Relaxed surfaces of RhCuGa2 (Cmme)

Miller indices refer to the conventional cell with roughly a = 5.2 Å, b = 8.1 Å, c = 5.2 Å. A slab's termination, or an adsorbate's site, needn't be the most stable one. Unless it was free, the lattice is the bulk crystal's, which may come from another functional.

A (110) slab (4 Cu, 8 Ga and 4 Rh atoms), relaxed in RPBE:
16
Lattice="4.9232 0 0 0 5.2536 0 0 0 20.9688" pbc="T T F"
Ga 2.079 2.476 6.953
Ga 4.558 4.271 7.098
Cu 2.101 5.189 7.206
Rh 4.599 1.592 7.369
Ga 3.415 2.648 9.346
Ga 1.025 0.907 9.424
Rh 0.972 3.576 9.4
Cu 3.475 5.234 9.389
Ga 2.311 4.346 11.545
Cu 4.785 0.02 11.58
Rh 2.364 1.677 11.569
Ga 4.845 2.606 11.623
Rh 3.661 3.661 13.599
Cu 1.236 0.065 13.763
Ga 3.702 0.983 13.871
Ga 1.257 2.778 14.015

A (110) slab with H added as an adsorbate (8 Cu, 16 Ga, 1 H and 8 Rh atoms), relaxed in RPBE with the first 16 atoms held:
33
Lattice="4.9232 5.2536 0 -4.9232 5.2536 0 0 0 20.9688" pbc="T T F"
Ga 2.079 2.476 5.703
Ga 2.079 7.729 5.703
Ga -0.366 4.271 5.848
Ga -0.366 9.525 5.848
Cu -2.822 5.189 5.956
Cu 2.101 5.189 5.956
Rh -0.324 1.592 6.119
Rh -0.324 6.846 6.119
Ga -1.509 2.648 8.096
Cu -1.448 5.234 8.139
Cu 3.475 5.234 8.139
Ga -1.509 7.902 8.096
Rh 0.972 3.576 8.15
Ga -3.898 6.161 8.174
Ga 1.025 6.161 8.174
Rh 0.972 8.83 8.15
Ga -2.621 4.345 10.279
Ga 2.313 4.336 10.297
Cu -0.128 5.25 10.329
Rh -2.564 6.914 10.336
Rh 2.368 6.927 10.331
Ga -0.083 7.874 10.331
Ga -0.084 2.602 10.385
Cu 4.784 5.279 10.353
Rh -1.347 3.684 12.391
Rh -1.261 8.871 12.35
Cu 1.282 5.249 12.529
Ga -1.116 6.261 12.546
Cu -3.706 5.237 12.554
Ga 3.726 6.202 12.672
Ga 1.219 7.884 12.709
Ga 1.243 2.723 12.788
H -2.324 4.572 13.529

A (110) slab with H added as an adsorbate (8 Cu, 16 Ga, 1 H and 8 Rh atoms), relaxed in RPBE with the first 16 atoms held:
33
Lattice="4.9232 5.2536 0 -4.9232 5.2536 0 0 0 20.9688" pbc="T T F"
Ga 2.079 2.476 5.703
Ga 2.079 7.729 5.703
Ga -0.366 4.271 5.848
Ga -0.366 9.525 5.848
Cu -2.822 5.189 5.956
Cu 2.101 5.189 5.956
Rh -0.324 1.592 6.119
Rh -0.324 6.846 6.119
Ga -1.509 2.648 8.096
Cu -1.448 5.234 8.139
Cu 3.475 5.234 8.139
Ga -1.509 7.902 8.096
Rh 0.972 3.576 8.15
Ga -3.898 6.161 8.174
Ga 1.025 6.161 8.174
Rh 0.972 8.83 8.15
Ga -2.609 4.341 10.274
Ga 2.315 4.347 10.301
Cu -0.144 5.237 10.34
Cu 4.767 5.273 10.325
Rh -2.578 6.922 10.348
Rh 2.362 6.944 10.314
Ga -0.09 2.6 10.376
Ga -0.088 7.856 10.364
Rh -1.255 8.895 12.369
Rh -1.311 3.653 12.451
Cu -3.701 5.301 12.462
Cu 1.273 5.343 12.509
Ga -1.165 6.234 12.594
Ga 3.696 6.224 12.651
Ga 1.249 2.833 12.774
Ga 1.241 7.991 12.768
H -1.52 3.746 14.042

A (110) slab with H added as an adsorbate (8 Cu, 16 Ga, 1 H and 8 Rh atoms), relaxed in RPBE with the first 16 atoms held:
33
Lattice="4.9232 5.2536 0 -4.9232 5.2536 0 0 0 20.9688" pbc="T T F"
Ga 2.079 2.476 5.703
Ga 2.079 7.729 5.703
Ga -0.366 4.271 5.848
Ga -0.366 9.525 5.848
Cu -2.822 5.189 5.956
Cu 2.101 5.189 5.956
Rh -0.324 1.592 6.119
Rh -0.324 6.846 6.119
Ga -1.509 2.648 8.096
Cu -1.448 5.234 8.139
Cu 3.475 5.234 8.139
Ga -1.509 7.902 8.096
Rh 0.972 3.576 8.15
Ga -3.898 6.161 8.174
Ga 1.025 6.161 8.174
Rh 0.972 8.83 8.15
Ga 2.32 4.341 10.282
Ga -2.629 4.357 10.324
Cu -0.135 5.252 10.305
Rh -2.559 6.932 10.325
Rh 2.333 6.924 10.306
Ga -0.064 2.593 10.411
Cu 4.796 5.28 10.353
Ga -0.088 7.859 10.352
Rh -1.259 8.895 12.338
Rh -1.272 3.625 12.359
Cu 1.177 5.217 12.506
Cu -3.731 5.355 12.581
Ga -1.198 6.225 12.552
Ga 3.557 6.202 12.569
Ga 1.222 8.061 12.755
Ga 1.289 2.736 12.853
H -3.697 6.473 13.812
